Trigonal Ca3SiS from first principles

Ca3SiS was modelled from Ca3SiSe (P3m1; itself a randomly generated crystal) by replacing Se by S.

r2SCAN: meta-GGA DFT (our DFT code), gave the structure
G0W0@PBE: many-body GW (VASP), at the r2SCAN geometry
PBEsol: plane-wave DFT (our DFT code), relaxed for itself
PET-OMat-S: machine-learned potential, relaxed for itself

Computing times, on virtual CPUs of a shared Intel Xeon (Granite Rapids) server
Method | k-points | One run
r2SCAN (our DFT code) | 6×6×4 | 17 s on 1 CPU
r2SCAN (VASP) | 6×6×4 | not given
PBEsol (our DFT code) | 6×6×4 | 6.8 s on 1 CPU
r2SCAN+SOC (our DFT code) | 6×6×4 | 81 s on 2 CPUs
HSE06+D3(BJ)-ATM (our DFT code) | 4×4×2 | 71 s on 1 CPU
G0W0@PBE (VASP) | 3×3×2 | not given
PET-OMat-S | n/a | under 1 s on 1 CPU
One run is the wall time to compute the 5-atom cell from scratch, at fixed geometry with those k-points, plus any analysis of its bands, orbitals and charges, which differs between methods.

A machine-learned potential finds that this structure, once disturbed, distorts and gains at least 182 meV per atom. The G0W0@PBE k-mesh misses a band edge, which was reached by a step of 0.08 eV along the r2SCAN bands. The formation energy's elemental references include the S8 molecule.

The crystal is trigonal (P3m1). Its primitive cell in extended XYZ format, in Å:
5
Lattice="4.6313 0 0 -2.3157 4.0108 0 0 0 7.662" pbc="T T T"
Si 0 0 3.127
Ca 2.316 1.337 1.555
Ca 0 2.674 3.885
Ca 2.316 1.337 5.718
S 0 2.674 6.803

Property | Method and value
Band gap (eV) | r2SCAN gives 1.08, G0W0@PBE gives 1.49, PBEsol gives 0.73
Formation energy (eV/atom) | r2SCAN gives −0.953, PBEsol gives −0.825, PET-OMat-S gives −0.801
Volume per atom (Å³) | r2SCAN gives 28.47, PBEsol gives 27.28, PET-OMat-S gives 29.14
Harmonic-mean electron mass (m_e) | r2SCAN gives 0.541, PBEsol gives 0.434
Highest TO phonon at Γ (cm⁻¹) | PBEsol gives 330, PET-OMat-S gives 312

In r2SCAN the gap is nearly direct; the valence edge is mainly Si p and Ca d; the conduction edge is mainly Ca d.

At 0 K, PBEsol finds it unstable against strain.